Relaxed structures from a DFT study of an adlayer of atomic I on N/Ti-terminated TiN(100)

They can include metastable forms and reference structures, such as a clean host or a free molecule. Learned potentials proposed many of the starting structures, and made any amorphous part.

A slab (I9N48Ti48), relaxed in rev-vdW-DF2 with the first 48 atoms held:
105
Lattice="10.7848 0 0 -4.148 9.9552 0 0 0 22.5" pbc="T T F"
N 0.01 0 6
Ti 2.084 0.415 6
N 4.158 0.83 6
Ti 6.232 1.244 6
N 8.306 1.659 6
Ti -0.405 2.074 6
N 1.669 2.489 6
Ti 3.743 2.904 6
N 5.817 3.318 6
Ti 7.891 3.733 6
N -0.82 4.148 6
Ti 1.254 4.563 6
N 3.328 4.978 6
Ti 5.402 5.392 6
N 7.476 5.807 6
Ti -1.234 6.222 6
N 0.84 6.637 6
Ti 2.914 7.052 6
N 4.988 7.466 6
Ti 7.062 7.881 6
N -1.649 8.296 6
Ti 0.425 8.711 6
N 2.499 9.126 6
Ti 4.573 9.54 6
Ti 0.01 0 8.115
N 2.084 0.415 8.115
Ti 4.158 0.83 8.115
N 6.232 1.244 8.115
Ti 8.306 1.659 8.115
N -0.405 2.074 8.115
Ti 1.669 2.489 8.115
N 3.743 2.904 8.115
Ti 5.817 3.318 8.115
N 7.891 3.733 8.115
Ti -0.82 4.148 8.115
N 1.254 4.563 8.115
Ti 3.328 4.978 8.115
N 5.402 5.392 8.115
Ti 7.476 5.807 8.115
N -1.234 6.222 8.115
Ti 0.84 6.637 8.115
N 2.914 7.052 8.115
Ti 4.988 7.466 8.115
N 7.062 7.881 8.115
Ti -1.649 8.296 8.115
N 0.425 8.711 8.115
Ti 2.499 9.126 8.115
N 4.573 9.54 8.115
Ti 2.084 0.415 10.225
Ti 6.242 1.238 10.223
Ti -0.405 2.074 10.225
Ti 3.733 2.91 10.223
Ti 7.891 3.733 10.225
Ti 1.265 4.556 10.223
Ti 5.403 5.392 10.225
Ti -1.245 6.229 10.223
Ti 2.913 7.052 10.225
Ti 7.072 7.874 10.223
Ti 0.425 8.711 10.225
Ti 4.563 9.547 10.223
N 4.16 0.833 10.282
N 8.308 1.663 10.251
N 1.667 2.486 10.251
N 5.815 3.315 10.281
N -0.818 4.151 10.282
N 3.331 4.981 10.251
N 7.474 5.804 10.251
N 0.838 6.634 10.281
N 4.99 7.469 10.282
N -1.647 8.3 10.251
N 2.497 9.122 10.251
N -4.14 9.952 10.281
N 2.084 0.415 12.29
N 6.257 1.228 12.271
N -0.405 2.074 12.29
N 3.719 2.92 12.271
N 7.891 3.733 12.29
N 1.279 4.547 12.27
N 5.402 5.392 12.29
N -1.259 6.239 12.271
N 2.913 7.052 12.29
N 7.086 7.865 12.27
N 0.425 8.711 12.29
N 4.548 9.557 12.271
Ti 4.172 0.851 12.363
Ti 8.324 1.687 12.395
Ti 1.651 2.462 12.395
Ti 5.803 3.297 12.363
Ti -0.806 4.169 12.363
Ti 3.347 5.005 12.395
Ti 7.458 5.78 12.395
Ti 0.826 6.616 12.363
Ti 5.001 7.487 12.364
Ti -1.631 8.324 12.395
Ti 2.481 9.099 12.395
Ti 6.633 9.934 12.363
I 4.988 2.075 14.969
I 0.01 5.393 14.969
I 5.817 8.711 14.969
I 8.553 2.029 15.078
I 1.424 2.122 15.077
I 3.574 5.346 15.078
I 7.232 5.439 15.077
I -1.403 8.665 15.078
I 2.253 8.757 15.077

A slab (I9N48Ti48), relaxed in rev-vdW-DF2 with the first 48 atoms held:
105
Lattice="10.7848 0 0 -4.148 9.9552 0 0 0 22.5" pbc="T T F"
N 0.01 0 6
Ti 2.084 0.415 6
N 4.158 0.83 6
Ti 6.232 1.244 6
N 8.306 1.659 6
Ti -0.405 2.074 6
N 1.669 2.489 6
Ti 3.743 2.904 6
N 5.817 3.318 6
Ti 7.891 3.733 6
N -0.82 4.148 6
Ti 1.254 4.563 6
N 3.328 4.978 6
Ti 5.402 5.392 6
N 7.476 5.807 6
Ti -1.234 6.222 6
N 0.84 6.637 6
Ti 2.914 7.052 6
N 4.988 7.466 6
Ti 7.062 7.881 6
N -1.649 8.296 6
Ti 0.425 8.711 6
N 2.499 9.126 6
Ti 4.573 9.54 6
Ti 0.01 0 8.115
N 2.084 0.415 8.115
Ti 4.158 0.83 8.115
N 6.232 1.244 8.115
Ti 8.306 1.659 8.115
N -0.405 2.074 8.115
Ti 1.669 2.489 8.115
N 3.743 2.904 8.115
Ti 5.817 3.318 8.115
N 7.891 3.733 8.115
Ti -0.82 4.148 8.115
N 1.254 4.563 8.115
Ti 3.328 4.978 8.115
N 5.402 5.392 8.115
Ti 7.476 5.807 8.115
N -1.234 6.222 8.115
Ti 0.84 6.637 8.115
N 2.914 7.052 8.115
Ti 4.988 7.466 8.115
N 7.062 7.881 8.115
Ti -1.649 8.296 8.115
N 0.425 8.711 8.115
Ti 2.499 9.126 8.115
N 4.573 9.54 8.115
Ti 2.094 0.408 10.223
Ti 6.232 1.245 10.225
Ti -0.415 2.081 10.223
Ti 3.744 2.904 10.225
Ti 7.901 3.726 10.223
Ti 1.255 4.563 10.225
Ti 5.392 5.399 10.223
Ti -1.234 6.222 10.225
Ti 2.924 7.044 10.223
Ti 7.062 7.881 10.225
Ti 0.414 8.717 10.223
Ti 4.573 9.541 10.225
N 0.012 0.003 10.282
N 4.16 0.833 10.251
N 8.304 1.656 10.251
N 1.667 2.486 10.282
N 5.819 3.321 10.282
N -0.817 4.151 10.251
N 3.326 4.974 10.251
N 7.474 5.804 10.282
N 0.842 6.64 10.282
N 4.99 7.47 10.251
N -1.651 8.293 10.251
N 2.497 9.123 10.282
N 2.109 0.398 12.271
N 6.232 1.244 12.29
N -0.429 2.09 12.271
N 3.743 2.904 12.29
N 7.916 3.716 12.271
N 1.254 4.563 12.29
N 5.378 5.409 12.271
N -1.234 6.222 12.29
N 2.938 7.035 12.271
N 7.061 7.881 12.29
N 0.4 8.727 12.271
N 4.573 9.54 12.29
Ti 0.024 0.021 12.364
Ti 4.176 0.857 12.396
Ti 8.288 1.632 12.396
Ti 1.655 2.468 12.364
Ti 5.831 3.339 12.364
Ti -0.801 4.175 12.396
Ti 3.31 4.95 12.396
Ti 7.462 5.786 12.364
Ti 0.854 6.658 12.364
Ti 5.006 7.494 12.396
Ti -1.667 8.269 12.396
Ti 2.485 9.105 12.364
I 0.837 1.241 14.969
I 6.645 4.56 14.969
I 1.667 7.878 14.969
I 4.403 1.198 15.077
I 8.057 1.287 15.077
I -0.574 4.517 15.077
I 3.08 4.605 15.077
I 5.233 7.835 15.077
I -1.897 7.924 15.077
